Relaxed structures: F-43m GaAs(110) on Fd-3m ZnAl2S4(110)

3 cells of GaAs(110) on 1 of ZnAl2S4(110), with [1-1-2] along [1-10]; the film is strained by +2.0% and +2.0% in the plane and −0.9% along its normal. The learned potential PET-MAD placed the film on the substrate, for up to three pairs of terminations. DFT then relaxed up to 6 Å on each side of the interface, with the rest of the substrate held and the rest of the film rigid, and the same atoms of each slab alone.

The interface (24 Al, 36 As, 36 Ga, 48 S and 12 Zn atoms), relaxed in r2SCAN+rVV10:
156
Lattice="7.0583 0 0 0 9.9819 0 0 0 60.48" pbc="T T F"
S 7.057 0.901 7.616
S 7.054 6.536 8.098
Al 7.054 8.889 8.404
Zn 7.057 2.343 9.428
S 1.841 3.848 9.604
S 5.213 3.845 9.603
Al 1.514 6.059 9.903
Al 5.539 6.056 9.901
S 1.697 8.528 9.886
S 5.356 8.527 9.884
Zn 3.528 9.706 10.263
Al 3.527 3.751 11.227
S 3.527 6.124 11.239
S 0 1.146 11.611
S 3.529 1.405 11.648
S 7.056 6.344 11.612
Al 0 8.763 11.648
S 1.934 3.66 13.24
S 5.12 3.66 13.24
Zn 3.529 7.4 13.227
Al 1.746 1.295 13.281
Al 5.314 1.297 13.281
S 1.674 8.834 13.321
S 5.381 8.836 13.32
Zn 7.057 4.832 13.412
S 0 1.156 14.913
S 3.529 1.339 14.913
Al 3.529 3.743 15.043
Al 0 8.734 15.043
S 3.529 6.147 15.172
S 0 6.33 15.172
Zn 3.529 0 16.807
Zn 0 2.495 16.807
S 1.894 3.835 16.807
S 5.164 3.835 16.807
Al 1.765 6.239 16.807
Al 5.294 6.239 16.807
S 1.635 8.642 16.807
S 5.423 8.642 16.807
S 3.529 6.147 18.442
S 0 6.33 18.442
Al 3.529 3.743 18.572
Al 0 8.734 18.572
S 0 1.156 18.701
S 3.529 1.339 18.701
Al 1.765 1.248 20.336
Al 5.294 1.248 20.336
S 1.894 3.651 20.336
S 5.164 3.651 20.336
Zn 0 4.991 20.336
Zn 3.529 7.486 20.336
S 1.635 8.826 20.336
S 5.423 8.826 20.336
S 0 1.156 21.971
S 3.529 1.339 21.971
Al 3.529 3.743 22.101
Al 0 8.734 22.101
S 3.529 6.147 22.231
S 0 6.33 22.231
Al 1.758 6.216 23.847
Zn 3.523 9.886 23.758
Zn 7.056 2.485 23.914
S 1.921 3.794 23.891
S 5.184 3.857 23.893
Al 5.298 6.247 23.878
S 1.609 8.649 23.854
S 5.446 8.634 23.877
S 3.476 6.183 25.467
S 0.045 6.285 25.489
S 3.612 1.383 25.574
Al 3.62 3.846 25.705
Al 0.018 8.643 25.705
S 6.991 1.174 25.91
Al 5.114 0.614 27.126
Al 2.014 1.141 27.216
S 1.797 3.477 27.363
Zn 3.341 7.53 27.372
S 1.585 8.95 27.376
S 5.458 8.45 27.465
S 5.091 4.187 27.645
Zn 0.157 5.251 27.583
S 3.79 1.197 28.797
Al 3.216 4.303 28.961
S 1.929 6.234 28.985
As 0.899 0.051 30.626
As 5.643 6.692 30.668
Ga 0.907 7.543 30.942
Ga 3.17 0.845 31.069
As 3.448 3.351 31.165
Ga 5.611 4.441 31.47
Ga 6.991 0.725 32.761
Ga 4.613 7.461 32.788
As 4.619 9.945 32.83
As 2.228 6.734 32.864
As 7.032 3.245 32.953
Ga 2.194 4.303 32.997
As 1.055 0.01 34.839
Ga 3.41 0.817 34.824
As 5.764 6.661 34.829
As 3.423 3.32 34.874
Ga 5.752 4.174 34.877
Ga 1.045 7.523 34.861
As 4.598 0 36.826
Ga 6.934 0.842 36.826
As 6.951 3.327 36.826
Ga 2.228 4.17 36.826
As 2.245 6.654 36.826
Ga 4.581 7.497 36.826
As 1.069 0 38.804
Ga 3.405 0.842 38.804
As 3.422 3.327 38.804
Ga 5.758 4.17 38.804
As 5.774 6.654 38.804
Ga 1.052 7.497 38.804
As 4.598 0 40.783
Ga 6.934 0.842 40.783
As 6.951 3.327 40.783
Ga 2.228 4.17 40.783
As 2.245 6.654 40.783
Ga 4.581 7.497 40.783
As 1.069 0 42.761
Ga 3.405 0.842 42.761
As 3.422 3.327 42.761
Ga 5.758 4.17 42.761
As 5.774 6.654 42.761
Ga 1.052 7.497 42.761
As 4.598 0 44.739
Ga 6.934 0.842 44.74
As 6.951 3.327 44.739
Ga 2.228 4.17 44.74
As 2.245 6.654 44.739
Ga 4.581 7.497 44.74
As 1.069 0 46.718
Ga 3.405 0.842 46.718
As 3.422 3.327 46.718
Ga 5.758 4.17 46.718
As 5.774 6.654 46.718
Ga 1.052 7.497 46.718
As 4.58 0.012 48.709
Ga 6.926 0.849 48.683
As 6.933 3.34 48.709
Ga 2.22 4.176 48.683
As 2.227 6.667 48.709
Ga 4.573 7.503 48.683
As 3.432 3.318 50.666
As 5.785 6.645 50.666
As 1.079 9.973 50.666
Ga 3.414 0.836 50.75
Ga 5.767 4.163 50.75
Ga 1.062 7.491 50.75
Ga 6.598 1.071 52.203
Ga 1.893 4.398 52.203
Ga 4.245 7.725 52.203
As 4.457 0.091 52.865
As 6.81 3.418 52.865
As 2.105 6.745 52.865

The strained slab of F-43m GaAs(110) alone (36 As and 36 Ga atoms), relaxed in r2SCAN+rVV10:
72
Lattice="7.0583 0 0 0 9.9819 0 0 0 35.84" pbc="T T F"
As 0.943 0.079 6.841
As 3.297 3.406 6.841
As 5.649 6.734 6.841
Ga 3.079 1.065 7.502
Ga 5.432 4.392 7.502
Ga 0.727 7.719 7.502
Ga 6.955 0.825 8.948
Ga 2.25 4.152 8.948
Ga 4.603 7.479 8.948
As 6.972 3.307 9.028
As 2.267 6.634 9.028
As 4.62 9.962 9.028
As 1.055 0.003 10.981
Ga 3.403 0.84 11.01
As 3.408 3.33 10.981
Ga 5.756 4.167 11.01
As 5.761 6.657 10.981
Ga 1.05 7.495 11.01
Ga 6.938 0.835 12.973
As 6.955 3.32 12.973
Ga 2.233 4.162 12.973
As 2.249 6.647 12.973
Ga 4.585 7.49 12.973
As 4.602 9.975 12.973
Ga 3.409 0.835 14.952
As 3.426 3.32 14.952
Ga 5.762 4.162 14.952
As 5.779 6.647 14.952
Ga 1.056 7.49 14.952
As 1.073 9.975 14.952
Ga 6.938 0.835 16.93
As 6.955 3.32 16.93
Ga 2.233 4.162 16.93
As 2.249 6.647 16.93
Ga 4.585 7.49 16.93
As 4.602 9.975 16.93
Ga 3.409 0.835 18.909
As 3.426 3.32 18.909
Ga 5.762 4.162 18.909
As 5.779 6.647 18.909
Ga 1.056 7.49 18.909
As 1.073 9.975 18.909
Ga 6.938 0.835 20.887
As 6.955 3.32 20.887
Ga 2.233 4.162 20.887
As 2.249 6.647 20.887
Ga 4.585 7.49 20.887
As 4.602 9.975 20.887
Ga 3.409 0.835 22.866
As 3.426 3.32 22.865
Ga 5.762 4.162 22.866
As 5.779 6.647 22.865
Ga 1.056 7.49 22.866
As 1.073 9.975 22.865
Ga 6.93 0.842 24.831
Ga 2.224 4.169 24.831
Ga 4.577 7.496 24.831
As 4.584 0.005 24.856
As 6.937 3.332 24.856
As 2.231 6.66 24.856
As 3.436 3.311 26.813
As 5.789 6.638 26.813
As 1.083 9.966 26.813
Ga 3.418 0.829 26.898
Ga 5.771 4.156 26.898
Ga 1.066 7.484 26.898
Ga 6.602 1.064 28.35
Ga 1.897 4.391 28.35
Ga 4.249 7.718 28.35
As 4.462 0.084 29.013
As 6.814 3.411 29.013
As 2.109 6.738 29.013
